Relaxed surfaces of BiIrO4 (P21/c)

Miller indices refer to the conventional cell with roughly a = 7.6 Å, b = 5.5 Å, c = 7.5 Å, beta = 99.4°. A slab's termination, or an adsorbate's site, needn't be the most stable one. Unless it was free, the lattice is the bulk crystal's, which may come from another functional.

A (013) slab (20 Bi, 20 Ir and 80 O atoms), relaxed in r2SCAN:
120
Lattice="7.541 0 0 1.2253 17.9698 0 0 0 25.6979" pbc="T T F"
O 5.288 1.995 6.96
Bi 6.592 3.745 7.262
O 0.502 2.165 7.621
O 7.524 17.493 7.584
Ir 4.764 0.535 7.934
O 1.084 4.622 8.04
O 2.059 13.634 8.035
O 3.517 15.966 8.013
Bi 2.096 17.847 8.109
O 3.024 1.287 8.231
Ir 2.162 3.038 8.262
O 4.944 6.448 8.31
O 3.755 11.331 8.329
O 3.761 4.056 8.367
O 2.716 8.448 8.52
O 6.397 10.458 8.577
Bi 6.781 15.032 8.729
Ir 5.338 11.894 9.004
Bi 1.546 11.746 9.128
O 4.712 13.837 9.09
Ir 2.984 14.72 9.242
O 5.586 17.102 9.18
O 6.194 4.193 9.307
O 1.286 15.768 9.425
O 7.068 12.899 9.494
Bi 5.995 8.32 9.577
Ir 4.543 5.299 9.663
O 0.536 7.432 9.802
O 0.66 0.481 10.15
O 2.053 3.149 10.156
Bi 0.684 5.302 10.221
O 2.857 6.226 10.175
Ir 2.325 8.183 10.216
O 1.553 9.944 10.537
O 2.456 13.192 10.56
Bi 5.443 2.052 10.809
O 5.738 6.4 10.765
O 4.094 8.887 10.76
O 6.416 15.356 10.848
O 3.554 15.924 10.753
O 4.963 11.746 10.86
O 3.316 0.834 11.122
Ir 5.234 16.93 11.074
O 4.293 4.037 11.202
Ir 1.619 1.73 11.396
O 6.38 9.3 11.591
Bi 1.329 16.649 11.568
O 6.893 17.891 11.575
O 7.429 2.653 11.668
Bi 6.327 13.305 12.03
Ir 4.709 10.261 12.104
O 8.229 12.103 12.137
O 1.918 7.947 12.179
O 0.509 5.559 12.448
Bi 0.78 9.95 12.638
O 3.036 11.13 12.588
Ir 2.379 12.979 12.562
O 1.269 0.304 12.706
O 1.319 14.612 12.735
O 2.228 3.041 12.825
O 4.081 13.901 12.873
O 4.99 2.329 12.964
O 5.04 16.638 12.992
Ir 3.93 3.962 13.136
O 3.273 5.811 13.111
Bi 5.529 6.992 13.06
O 5.8 11.383 13.251
O 4.391 8.995 13.52
O 5.621 4.839 13.562
Ir 1.6 6.681 13.594
Bi 7.523 3.636 13.669
O 6.421 14.289 14.03
Bi 4.98 0.293 14.13
O 7.469 7.642 14.108
O 8.182 17.02 14.123
Ir 4.689 15.212 14.302
O 2.016 12.905 14.496
Ir 1.075 0.011 14.624
O 2.993 16.108 14.576
O 7.434 1.585 14.85
O 1.346 5.195 14.839
O 2.755 1.017 14.946
O 2.215 8.055 14.939
O 8.112 10.541 14.933
Bi 8.407 14.889 14.889
O 3.853 3.75 15.139
O 4.756 6.997 15.162
Ir 3.984 8.759 15.482
O 3.452 10.715 15.524
Bi 5.625 11.639 15.477
O 4.256 13.793 15.542
O 5.649 16.461 15.548
O 5.773 9.509 15.897
Ir 1.766 11.642 16.036
Bi 7.855 8.621 16.122
O 6.781 4.042 16.204
O 5.023 1.174 16.273
O 7.656 12.749 16.392
Ir 3.325 2.222 16.456
O 1.948 17.81 16.518
O 1.597 3.104 16.608
Bi 4.764 5.196 16.571
Ir 0.97 5.047 16.695
Bi 7.069 1.909 16.97
O 7.452 6.483 17.122
O 3.593 8.494 17.179
O 2.548 12.886 17.331
O 2.554 5.61 17.369
O 1.365 10.493 17.389
Ir 4.147 13.903 17.436
O 3.285 15.654 17.467
Bi 5.438 17.065 17.59
O 2.792 0.975 17.685
O 4.25 3.307 17.664
O 5.225 12.32 17.659
Ir 1.545 16.406 17.764
O 5.808 14.776 18.076
O 7.551 17.419 18.114
Bi 7.258 13.196 18.437
O 1.021 14.947 18.738

A (22-1) slab (20 Bi, 20 Ir and 80 O atoms), relaxed in r2SCAN:
120
Lattice="9.3133 0 0 -4.1216 15.007 0 0 0 25.438" pbc="T T F"
O 0.255 4.194 7.031
O 3.076 2.683 7.549
O 0.207 6.821 7.451
O 2.109 8.661 7.56
Bi 1.968 0.933 7.695
O 8.05 1.149 7.841
Ir 0.201 8.604 7.876
O -1.605 8.822 7.869
O 5.431 3.938 8.049
O -0.149 12.786 8.03
Ir -0.428 5.161 8.27
O 5.113 10.262 8.339
O 4.053 0.524 8.391
Bi 3.016 10.699 8.423
Bi -2.847 12.161 8.391
Ir 4.726 2.397 8.566
O 4.463 12.884 8.772
O 4.926 7.034 8.9
O 7.873 3.726 8.999
O 0.487 10.083 8.991
Bi 2.823 7.06 9.086
O 0.971 1.838 9.345
Ir 8.189 1.871 9.437
Ir 0.176 13.84 9.437
O 2.035 13.987 9.415
O -1.966 14.052 9.378
Bi 6.189 8.835 9.574
O 6.231 1.831 9.793
O -0.827 6.113 9.777
O 3.085 9.008 9.918
O -2.057 10.981 10.015
O 3.995 3.027 10.187
Bi 5.605 5.282 10.288
O 8.467 0.203 10.407
O 3.11 11.466 10.51
Ir 3.587 13.399 10.452
Bi 1.642 3.641 10.679
O 0.467 12.292 10.662
O -0.966 8.662 10.811
Ir -0.253 10.481 10.757
O 3.568 5.851 10.951
O -0.078 14.853 11.051
O -0.409 2.817 11.204
O 5.306 13.043 11.302
Bi -2.841 14.969 11.306
O 1.184 6.82 11.452
O 6.516 6.846 11.541
O 5.163 9.709 11.523
Ir -0.793 6.863 11.552
Ir 3.221 9.879 11.683
O 1.302 9.898 11.847
Bi 5.087 1.853 11.912
O 6.271 3.768 11.918
O 2.249 2.119 12.077
O 2.721 13.77 12.154
O -0.963 11.038 12.482
O -0.69 5.178 12.644
Ir 2.667 6.373 12.64
O 7.245 1.497 12.744
O 3.365 8.207 12.699
Bi 6.082 11.475 12.664
Ir 7.943 3.331 12.803
O 1.985 4.527 12.8
Bi 0.405 13.237 12.78
O -1.863 13.673 12.962
O 3.766 10.943 13.29
O -0.953 7.586 13.366
O 4.34 5.937 13.525
Bi 5.522 7.851 13.531
O 5.185 14.815 13.597
Ir 3.266 14.833 13.761
Ir 2.089 2.842 13.892
O 4.094 2.86 13.902
O 1.324 15.004 13.922
O 0.112 2.884 13.991
Bi 0.015 9.743 14.137
O 1.181 11.669 14.143
O 1.706 6.888 14.24
O 6.565 9.859 14.395
O 7.04 3.853 14.493
O 2.263 1.042 14.632
Ir -2.573 14.231 14.687
Bi -0.345 6.064 14.765
O -3.293 12.42 14.783
O 3.377 13.246 14.935
O 2.143 9.503 15.036
Ir 2.9 11.314 14.993
Bi 5.004 4.423 15.155
O 6.614 6.677 15.256
O -0.769 13.73 15.428
O 7.523 0.697 15.527
O 4.378 7.875 15.65
O 2.122 3.593 15.666
Bi 4.42 0.87 15.87
Ir 2.421 7.834 16.006
O 4.452 10.725 16.03
Ir 6.31 10.871 16.008
O 0.326 7.867 16.098
O -0.861 10.659 16.067
Bi 7.786 2.646 16.358
O 2.737 5.979 16.445
O 5.683 2.672 16.545
O -3.312 14.63 16.453
O 2.024 11.828 16.672
Ir 5.884 7.309 16.876
Bi 3.472 14.014 17.021
O 6.555 9.181 17.055
Bi 0.02 12.551 17.053
O 1.375 14.45 17.106
Ir 1.725 4.544 17.174
O 5.179 5.769 17.396
O -2.677 11.925 17.414
O 2.901 0.883 17.575
Ir 1.095 1.101 17.568
O 2.559 8.556 17.602
Bi -0.67 8.773 17.748
O 8.5 1.045 17.884
O -1.777 7.022 17.89
O 1.091 2.884 17.993
O 1.043 5.509 18.414

A (111) slab (12 Bi, 12 Ir and 48 O atoms), relaxed in r2SCAN:
72
Lattice="9.2436 0 0 2.232 9.0419 0 0 0 24.7537" pbc="T T F"
O 9.335 8.524 6.709
O 7.922 3.068 7.226
O 10.216 4.798 7.641
Ir 9.65 2.95 7.801
Bi 3.489 4.58 7.796
O 5.667 5.037 7.944
O 9.483 0.979 7.994
O 4.204 7.451 8.003
Ir 7.894 0.041 8.112
Bi 6.309 7.091 8.171
O 3.981 0.501 8.321
O 2.271 2.629 8.271
Bi 6.656 3.518 9.212
O 4.436 3.159 9.279
O 6.754 0.74 9.416
O 9.171 3.495 9.53
O 11.016 8.02 9.496
Ir 3.311 1.591 9.588
O 2.969 5.659 9.578
Bi 9.695 5.865 9.613
Ir 3.612 7.598 9.838
O 7.472 5.514 9.925
O 1.809 0.379 10.146
O 5.561 7.186 10.188
O 4.473 0.819 11
O 8.234 7.633 11.135
O 2.514 2.59 11.179
Ir 6.389 0.449 11.35
Bi 9.581 2.019 11.445
O 6.867 2.353 11.474
O 10.258 5.028 11.528
Ir 6.768 6.415 11.565
Bi 3.288 4.672 11.726
O 5.619 4.875 11.728
O 8.229 0.061 11.806
O 3.128 7.166 11.762
O 7.813 5.499 12.944
O 1.179 0.685 13.022
Bi 3.51 0.889 13.024
O 5.902 7.436 12.988
O 5.784 0.533 13.221
Ir 2.262 8.187 13.185
O 9.175 3.207 13.275
Bi 6.46 3.541 13.305
Ir 9.653 5.111 13.4
O 4.285 2.97 13.571
O 10.04 6.969 13.615
O 2.325 4.741 13.75
O 4.989 5.181 14.604
O 3.469 7.416 14.561
O 8.57 0.045 14.825
Ir 5.418 7.005 14.912
Bi 8.579 8.737 15.137
O 6.871 2.065 15.219
Ir 3.487 3.969 15.161
O 6.061 8.943 15.172
O 9.287 4.819 15.333
O 7.258 6.582 15.254
Bi 9.386 2.042 15.537
O 2.362 2.401 15.47
O 2.817 5.06 16.428
O 4.528 2.932 16.479
Ir 8.148 5.519 16.638
Bi 2.721 7.511 16.578
O 4.826 7.151 16.747
O 1.131 0.524 16.806
O 6.559 4.581 16.755
Ir 6.392 2.61 16.948
Bi 3.309 0.98 16.953
O 5.826 0.763 17.108
O 8.12 2.492 17.523
O 8.938 6.077 18.041

A (10-2) slab (12 Bi, 12 Ir and 48 O atoms), relaxed in r2SCAN:
72
Lattice="5.4655 0 0 0 15.6868 0 0 0 24.6128" pbc="T T F"
O 5.064 4.072 6.418
O 3.136 11.92 6.414
Ir 4.555 5.231 7.542
Ir 3.644 13.077 7.54
O 3.194 6.552 7.578
O 0.132 6.82 7.616
O 5.004 14.398 7.578
O 2.601 14.665 7.616
Bi 3.914 0.829 8.318
Bi 4.285 8.671 8.316
O 1.8 1.963 8.525
O 0.933 9.806 8.523
O 3.508 4.399 8.886
O 4.689 12.244 8.885
Bi 1.645 5.967 9.129
Bi 1.087 13.811 9.129
O 0.133 0.025 9.676
O 2.599 7.869 9.675
O 4.987 2.416 10.021
O 3.21 10.26 10.019
O 2.831 0.258 10.096
O 5.367 8.101 10.095
Ir 1.285 1.535 10.234
Ir 1.447 9.379 10.232
Ir 4.014 3.933 10.762
O 0.075 5.127 10.778
Ir 4.183 11.777 10.761
O 2.658 12.971 10.777
O 2.322 2.957 11.064
O 0.41 10.801 11.062
O 2.918 5.525 11.298
O 5.28 13.369 11.297
Bi 3.93 7.481 11.931
Bi 4.268 15.324 11.932
O 0.862 0.807 12.038
O 1.87 8.651 12.037
O 4.603 3.489 12.576
O 3.595 11.333 12.575
Bi 1.197 4.659 12.682
Bi 1.536 12.502 12.681
O 0.185 6.615 13.315
O 2.547 14.458 13.316
O 5.055 9.183 13.548
O 3.143 1.339 13.551
O 2.808 7.013 13.835
O 5.39 14.855 13.835
Ir 1.451 0.363 13.852
Ir 1.282 8.207 13.851
Ir 4.18 2.761 14.381
Ir 4.018 10.605 14.379
O 2.634 4.039 14.518
O 0.098 11.882 14.517
O 0.477 1.88 14.594
O 2.255 9.724 14.592
O 5.332 4.271 14.938
O 2.866 12.115 14.937
Bi 4.378 6.173 15.483
Bi 3.82 14.015 15.484
O 0.776 7.741 15.726
O 1.956 15.582 15.728
O 3.665 2.334 16.09
O 4.533 10.177 16.088
Bi 1.552 3.469 16.297
Bi 1.181 11.311 16.295
O 2.864 5.32 16.997
O 0.462 5.588 17.034
O 5.334 13.161 16.997
O 2.271 13.429 17.035
Ir 1.822 6.909 17.071
Ir 0.911 14.75 17.073
O 0.403 0.22 18.199
O 2.331 8.068 18.195

A (11-2) slab (16 Bi, 16 Ir and 64 O atoms), relaxed in r2SCAN:
96
Lattice="9.3133 0 0 -1.9064 10.9634 0 0 0 26.0205" pbc="T T F"
O 7.195 2.91 6.428
O 0.295 9.231 7.476
O 5.529 10.156 7.455
O 2.298 5.168 7.859
Bi 4.669 1.832 8.021
O 2.616 2.4 7.991
O 0.136 3.43 8.004
Ir 7.586 3.56 7.961
O 5.557 3.795 8.194
Bi -1.241 7.472 8.306
O 5.866 7.62 8.404
Ir 1.798 9.181 8.483
O 7.481 5.322 8.792
Bi 1.042 0.605 8.935
Bi 4.541 5.7 8.873
O 3.274 0.066 8.956
Ir 1.74 3.871 8.98
O 1.509 7.411 8.969
Ir 5.557 9.493 9.094
O 3.515 9.497 9.193
O 7.506 9.367 9.279
O 7.883 0.329 9.882
O 7.701 3.104 9.908
O 3.389 4.094 9.929
O 5.284 1.539 10.09
O 1.242 2.384 10.247
O 0.825 5.08 10.244
O -0.686 7.188 10.544
O 3.282 6.82 10.823
Ir 1.332 6.882 10.828
O 5.542 5.672 10.852
O 5.516 8.631 10.901
Ir 7.053 1.641 11.022
Bi 7.734 5.053 11.049
O 1.324 0.051 11.104
Bi 2.303 10.82 11.231
O 1.309 8.642 11.637
Bi 7.685 9.039 11.763
Ir 4.849 7.165 12.015
O 6.284 0.195 12.11
Ir 1.235 1.742 12.105
O 6.307 3.109 12.143
Bi 4.108 3.751 12.086
O 3.236 1.605 12.229
O 8.619 1.83 12.252
O 1.373 6.3 12.741
O 1.68 3.553 12.822
O 6.619 7.212 12.759
O 8.415 4.81 13.236
O 4.041 8.47 13.173
O 4.348 5.722 13.253
O 6.415 10.192 13.743
O 2.485 10.417 13.766
O 1.343 0.865 13.885
Bi 1.613 8.272 13.909
O -0.586 8.914 13.852
Ir 4.486 10.28 13.89
Ir 0.872 4.857 13.98
Bi 7.35 2.983 14.232
O 4.411 3.38 14.358
Bi 3.418 1.203 14.764
O 6.303 1.008 14.891
Bi 7.3 6.97 14.946
Ir -1.332 10.382 14.973
O 0.205 3.392 15.094
O 0.179 6.351 15.142
Ir 4.389 5.14 15.167
O 2.439 5.203 15.172
O 6.407 4.835 15.451
O 4.479 9.639 15.748
O 4.896 6.943 15.751
O 0.437 10.484 15.906
O 9.056 0.73 16.112
O 2.332 7.929 16.066
O 7.334 8.919 16.088
O 7.528 2.656 16.715
O 2.206 2.525 16.802
Ir 0.164 2.53 16.901
O 4.353 0.994 17.039
O 4.211 4.612 17.026
Ir 3.981 8.152 17.015
Bi 6.587 0.454 17.06
Bi 1.179 6.323 17.122
O 7.554 6.701 17.203
Ir 3.923 2.842 17.512
O -0.145 4.403 17.59
Bi 6.962 4.551 17.689
O 0.164 8.228 17.802
Ir 7.449 8.463 18.034
O 5.586 8.591 17.99
O 3.106 9.622 18.004
Bi 1.053 10.191 17.974
O 3.422 6.855 18.136
O 0.191 1.867 18.54
O 5.426 2.792 18.519
O -1.475 9.113 19.567
